Relaxed structures: Fm-3m Al(100) on P4/nmm AcOCl(001)

9 cells of Al(100) on 4 of AcOCl(001), with [01-1] along [100]; the film is strained by +0.5% and +0.5% in the plane and −0.4% along its normal. The learned potential PET-MAD placed the film on the substrate, for up to three pairs of terminations. DFT then relaxed up to 6 Å on each side of the interface, with the rest of the substrate held and the rest of the film rigid, and the same atoms of each slab alone.

The interface (Ac24Al54Cl24O24), relaxed in r2SCAN+rVV10:
126
Lattice="8.4783 0 0 0 8.4783 0 0 0 46.08" pbc="T T F"
Cl 2.109 0.007 6.999
Cl 6.348 0.007 6.999
Cl 2.109 4.247 6.999
Cl 6.348 4.247 6.999
Ac 0.002 2.123 8.36
Ac 4.241 2.123 8.36
Ac 0.002 6.362 8.36
Ac 4.241 6.362 8.36
O 0.006 0.002 9.612
O 4.245 0.002 9.612
O 2.122 2.123 9.613
O 6.361 2.123 9.613
O 0.006 4.242 9.612
O 4.245 4.242 9.612
O 2.122 6.362 9.613
O 6.361 6.362 9.613
Ac 2.118 0.003 10.874
Ac 6.358 0.003 10.874
Ac 2.118 4.242 10.874
Ac 6.358 4.242 10.874
Cl 0 2.12 12.179
Cl 4.239 2.12 12.179
Cl 0 6.359 12.179
Cl 4.239 6.359 12.179
Cl 2.12 0 14.049
Cl 6.359 0 14.049
Cl 2.12 4.239 14.049
Cl 6.359 4.239 14.049
Ac 0 2.12 15.389
Ac 4.239 2.12 15.389
Ac 0 6.359 15.389
Ac 4.239 6.359 15.389
O 0 0 16.658
O 4.239 0 16.658
O 2.12 2.12 16.658
O 6.359 2.12 16.658
O 0 4.239 16.658
O 4.239 4.239 16.658
O 2.12 6.359 16.658
O 6.359 6.359 16.658
Ac 2.12 0 17.926
Ac 6.359 0 17.926
Ac 2.12 4.239 17.926
Ac 6.359 4.239 17.926
Cl 0 2.12 19.267
Cl 4.239 2.12 19.267
Cl 0 6.359 19.267
Cl 4.239 6.359 19.267
Cl 2.12 0 21.137
Cl 6.359 0 21.137
Cl 2.12 4.239 21.137
Cl 6.359 4.239 21.137
Ac 0 2.119 22.477
Ac 4.239 2.119 22.481
Ac 0 6.359 22.481
Ac 4.239 6.359 22.479
O 2.12 2.119 23.741
O 6.357 2.119 23.741
O 0 4.24 23.74
O 4.239 4.242 23.749
O 2.122 6.359 23.749
O 6.355 6.359 23.749
O 0 8.477 23.741
O 4.239 8.475 23.75
Ac 2.117 0.003 25.015
Ac 6.361 0.003 25.015
Ac 2.117 4.237 25.014
Ac 6.361 4.237 25.014
Cl 0 2.12 26.327
Cl 4.239 2.12 26.345
Cl 0 6.358 26.345
Cl 4.239 6.357 26.389
Al 1.435 0.661 29.636
Al 7.047 0.661 29.636
Al 1.435 3.527 29.637
Al 7.048 3.527 29.637
Al 4.241 6.333 29.639
Al 4.241 0.665 29.657
Al 4.241 3.524 29.658
Al 1.432 6.332 29.658
Al 7.051 6.332 29.658
Al 0.002 2.094 31.556
Al 2.821 2.094 31.579
Al 5.662 2.094 31.579
Al 0.002 4.913 31.579
Al 2.824 4.916 31.599
Al 5.659 4.916 31.599
Al 0.002 7.754 31.578
Al 2.824 7.751 31.598
Al 5.659 7.751 31.598
Al 1.415 0.681 33.493
Al 4.241 0.682 33.493
Al 7.067 0.681 33.493
Al 1.415 3.507 33.493
Al 4.241 3.507 33.493
Al 7.067 3.507 33.493
Al 1.415 6.333 33.493
Al 4.241 6.333 33.495
Al 7.068 6.333 33.493
Al 0.002 2.094 35.531
Al 2.829 2.094 35.531
Al 5.655 2.094 35.531
Al 0.002 4.921 35.531
Al 2.829 4.921 35.531
Al 5.655 4.921 35.531
Al 0.002 7.747 35.531
Al 2.829 7.747 35.531
Al 5.655 7.747 35.531
Al 1.413 0.68 37.538
Al 4.239 0.68 37.538
Al 7.066 0.68 37.538
Al 1.413 3.506 37.538
Al 4.239 3.506 37.538
Al 7.066 3.506 37.538
Al 1.413 6.332 37.538
Al 4.239 6.332 37.538
Al 7.066 6.332 37.538
Al 0 2.091 39.56
Al 2.826 2.091 39.56
Al 5.652 2.091 39.56
Al 0 4.917 39.56
Al 2.826 4.917 39.56
Al 5.652 4.917 39.56
Al 0 7.743 39.56
Al 2.826 7.743 39.56
Al 5.652 7.743 39.56

The strained slab of Fm-3m Al(100) alone (Al54), relaxed in r2SCAN+rVV10:
54
Lattice="8.4783 0 0 0 8.4783 0 0 0 24" pbc="T T F"
Al 1.416 0.683 7.121
Al 4.242 0.683 7.121
Al 7.068 0.683 7.121
Al 1.416 3.51 7.121
Al 4.242 3.51 7.121
Al 7.068 3.51 7.121
Al 1.416 6.336 7.121
Al 4.242 6.336 7.121
Al 7.068 6.336 7.121
Al 0.003 2.096 9.062
Al 2.829 2.096 9.062
Al 5.655 2.096 9.062
Al 0.003 4.923 9.062
Al 2.829 4.923 9.062
Al 5.655 4.923 9.062
Al 0.003 7.749 9.062
Al 2.829 7.749 9.062
Al 5.655 7.749 9.062
Al 1.416 0.683 10.971
Al 4.242 0.684 10.971
Al 7.068 0.684 10.971
Al 1.416 3.51 10.971
Al 4.242 3.51 10.971
Al 7.068 3.51 10.971
Al 1.416 6.336 10.971
Al 4.242 6.336 10.971
Al 7.068 6.336 10.971
Al 0.003 2.097 13.007
Al 2.829 2.097 13.007
Al 5.655 2.097 13.007
Al 0.003 4.923 13.007
Al 2.829 4.923 13.007
Al 5.655 4.923 13.007
Al 0.003 7.749 13.007
Al 2.829 7.749 13.007
Al 5.655 7.749 13.007
Al 1.414 0.683 15.013
Al 4.24 0.683 15.013
Al 7.066 0.683 15.013
Al 1.414 3.509 15.013
Al 4.24 3.509 15.013
Al 7.066 3.509 15.013
Al 1.414 6.335 15.013
Al 4.24 6.335 15.013
Al 7.066 6.335 15.013
Al 0.001 2.094 17.035
Al 2.827 2.094 17.035
Al 5.653 2.094 17.035
Al 0.001 4.92 17.035
Al 2.827 4.92 17.035
Al 5.653 4.92 17.035
Al 0.001 7.746 17.035
Al 2.827 7.746 17.035
Al 5.653 7.746 17.035
